Relaxed structures: Fm-3m LaSe(100) on C2/m NbAs2(10-1)

8 cells of LaSe(100) on 5 of NbAs2(10-1), with [011] along [101]; the film is strained by +1.8% and −1.1% in the plane and +0.1% along its normal. The learned potential PET-MAD placed the film on the substrate, for up to three pairs of terminations. DFT then relaxed up to 6 Å on each side of the interface, with the rest of the substrate held and the rest of the film rigid, and the same atoms of each slab alone.

The interface (80 As, 32 La, 40 Nb and 32 Se atoms), relaxed in r2SCAN+rVV10:
184
Lattice="0 8.7606 0 -17.0225 0 0 0 0 40.32" pbc="T T F"
As -13.617 8.428 7.355
As -10.212 8.428 7.355
As -6.808 8.428 7.355
As -3.403 8.428 7.355
As 0.001 8.428 7.355
As -13.618 3.318 7.836
As -10.213 3.318 7.836
As -6.809 3.318 7.836
As -3.405 3.318 7.836
As 0 3.318 7.836
Nb -15.325 1.438 8.502
Nb -11.92 1.438 8.502
Nb -8.516 1.438 8.502
Nb -5.111 1.438 8.502
Nb -1.707 1.438 8.502
Nb -15.321 7.22 9.024
Nb -11.917 7.22 9.024
Nb -8.512 7.22 9.024
Nb -5.108 7.22 9.024
Nb -1.703 7.22 9.024
As -17.02 5.174 9.381
As -13.616 5.174 9.381
As -10.211 5.174 9.381
As -6.807 5.174 9.381
As -3.402 5.174 9.381
As -13.62 0.16 10.216
As -10.216 0.16 10.216
As -6.811 0.16 10.216
As -3.407 0.16 10.216
As -0.002 0.16 10.216
As -15.322 2.635 10.878
As -11.918 2.635 10.878
As -8.513 2.635 10.878
As -5.109 2.635 10.878
As -1.704 2.635 10.878
As -15.322 6.361 11.528
As -11.918 6.361 11.528
As -8.513 6.361 11.528
As -5.109 6.361 11.528
As -1.704 6.361 11.528
Nb -13.62 4.376 12.018
Nb -10.216 4.376 12.018
Nb -6.811 4.376 12.018
Nb -3.407 4.376 12.018
Nb -0.002 4.376 12.018
Nb -13.618 1.377 12.605
Nb -10.213 1.377 12.605
Nb -6.809 1.377 12.605
Nb -3.405 1.377 12.605
Nb 0 1.377 12.605
As -15.32 8.159 13.136
As -11.916 8.159 13.136
As -8.511 8.159 13.136
As -5.107 8.159 13.136
As -1.702 8.159 13.136
As -15.32 3.121 13.781
As -11.916 3.121 13.781
As -8.511 3.121 13.781
As -5.107 3.121 13.781
As -1.702 3.121 13.781
As -13.618 5.562 14.498
As -10.213 5.562 14.498
As -6.809 5.562 14.498
As -3.405 5.562 14.498
As 0 5.562 14.498
As -13.618 0.524 15.143
As -10.213 0.524 15.143
As -6.809 0.524 15.143
As -3.405 0.524 15.143
As 0 0.524 15.143
Nb -15.32 7.306 15.674
Nb -11.916 7.306 15.674
Nb -8.511 7.306 15.674
Nb -5.107 7.306 15.674
Nb -1.702 7.306 15.674
Nb -15.32 4.33 16.252
Nb -11.906 4.324 16.258
Nb -8.505 4.322 16.305
Nb -5.114 4.322 16.305
Nb -1.712 4.324 16.256
As -13.609 2.363 16.71
As -0.009 2.364 16.708
As -10.191 2.346 16.767
As -6.809 2.341 16.809
As -3.427 2.346 16.766
As -13.615 6.089 17.394
As -10.211 6.081 17.427
As -3.407 6.081 17.425
As -0.003 6.09 17.393
As -6.809 6.088 17.457
As -15.321 8.556 18.016
As -11.927 8.558 18.042
As -1.69 8.559 18.04
As -8.51 8.53 18.117
As -5.108 8.531 18.115
As -11.914 3.536 18.873
As -1.704 3.535 18.868
As -15.32 3.551 18.866
As -8.508 3.561 19.017
As -5.111 3.561 19.017
Nb -17.013 1.523 19.186
Nb -13.628 1.522 19.189
Nb -10.235 1.494 19.272
Nb -6.809 1.47 19.329
Nb -3.384 1.496 19.269
Nb -16.994 7.333 19.76
Nb -13.649 7.332 19.758
Nb -10.269 7.335 19.805
Nb -3.348 7.336 19.801
Nb -6.807 7.33 19.891
As -15.322 5.434 20.497
As -12.005 5.448 20.469
As -1.616 5.446 20.462
As -8.609 5.506 20.727
As -5.003 5.505 20.725
As -12.007 0.339 20.9
As -1.613 0.342 20.895
As -15.322 0.357 20.873
As -8.593 0.319 21.067
As -5.021 0.319 21.065
La -10.881 5.048 23.135
La -6.799 5.009 23.114
La -2.713 5.05 23.139
La -6.8 0.565 23.439
La -10.836 0.574 23.493
La -2.758 0.576 23.498
La -15.303 5.047 23.45
La -15.301 0.663 23.737
Se -13.133 2.864 23.765
Se -8.871 2.865 23.828
Se -4.723 2.865 23.827
Se -0.456 2.863 23.764
Se -13.125 7.176 23.87
Se -0.462 7.177 23.865
Se -8.847 7.104 23.975
Se -4.749 7.105 23.975
Se -11.037 0.626 26.679
Se -6.795 0.626 26.683
Se -2.552 0.626 26.68
Se -15.306 5.003 26.671
Se -11.04 4.998 26.658
Se -6.795 4.992 26.69
Se -2.55 4.999 26.656
Se -15.306 0.626 26.765
La -13.161 2.832 26.818
La -8.915 2.831 26.841
La -4.675 2.831 26.841
La -0.429 2.833 26.817
La -13.163 7.178 26.847
La -0.427 7.178 26.845
La -8.914 7.171 26.886
La -4.676 7.171 26.886
La -15.306 0.619 29.846
La -11.05 0.619 29.846
La -6.795 0.619 29.846
La -2.539 0.619 29.846
Se -13.179 2.809 29.809
Se -8.923 2.809 29.809
Se -4.667 2.809 29.809
Se -0.412 2.809 29.809
La -15.306 4.999 29.846
La -11.05 4.999 29.846
La -6.795 4.999 29.846
La -2.539 4.999 29.846
Se -13.179 7.189 29.809
Se -8.923 7.189 29.809
Se -4.667 7.189 29.809
Se -0.412 7.189 29.809
La -13.179 2.811 32.706
La -8.924 2.811 32.706
La -4.668 2.811 32.706
La -0.412 2.811 32.706
La -13.179 7.192 32.706
La -8.924 7.192 32.706
La -4.668 7.192 32.706
La -0.412 7.192 32.706
Se -15.305 0.62 32.996
Se -11.05 0.62 32.996
Se -6.794 0.62 32.996
Se -2.538 0.62 32.996
Se -15.305 5 32.996
Se -11.05 5 32.996
Se -6.794 5 32.996
Se -2.538 5 32.996

The strained slab of Fm-3m LaSe(100) alone (32 La and 32 Se atoms), relaxed in r2SCAN+rVV10:
64
Lattice="0 8.7606 0 -17.0225 0 0 0 0 22.4" pbc="T T F"
Se -13.175 2.822 6.491
Se -8.919 2.822 6.491
Se -4.663 2.822 6.491
Se -0.408 2.822 6.491
Se -13.175 7.202 6.491
Se -8.919 7.202 6.491
Se -4.663 7.202 6.491
Se -0.408 7.202 6.491
La -15.302 0.632 6.8
La -11.047 0.632 6.8
La -6.791 0.632 6.8
La -2.535 0.632 6.8
La -15.302 5.012 6.8
La -11.047 5.012 6.8
La -6.791 5.012 6.8
La -2.535 5.012 6.8
La -13.175 2.82 9.626
La -8.919 2.82 9.626
La -4.663 2.82 9.626
La -0.408 2.82 9.626
La -13.175 7.2 9.626
La -8.919 7.2 9.626
La -4.663 7.2 9.626
La -0.408 7.2 9.626
Se -15.302 0.63 9.718
Se -11.047 0.63 9.718
Se -6.791 0.63 9.718
Se -2.535 0.63 9.718
Se -15.302 5.01 9.718
Se -11.047 5.01 9.718
Se -6.791 5.01 9.718
Se -2.535 5.01 9.718
La -15.302 0.628 12.725
La -11.046 0.628 12.725
La -6.79 0.628 12.725
La -2.535 0.628 12.725
Se -13.174 2.818 12.687
Se -8.918 2.818 12.687
Se -4.663 2.818 12.687
Se -0.407 2.818 12.687
La -15.302 5.008 12.725
La -11.046 5.008 12.725
La -6.79 5.008 12.725
La -2.535 5.008 12.725
Se -13.174 7.198 12.687
Se -8.918 7.198 12.687
Se -4.663 7.198 12.687
Se -0.407 7.198 12.687
La -13.175 2.82 15.584
La -8.919 2.82 15.584
La -4.663 2.82 15.584
La -0.408 2.82 15.584
La -13.175 7.201 15.584
La -8.919 7.201 15.584
La -4.663 7.201 15.584
La -0.408 7.201 15.584
Se -15.301 0.629 15.874
Se -11.045 0.629 15.874
Se -6.789 0.629 15.874
Se -2.534 0.629 15.874
Se -15.301 5.01 15.874
Se -11.045 5.01 15.874
Se -6.789 5.01 15.874
Se -2.534 5.01 15.874
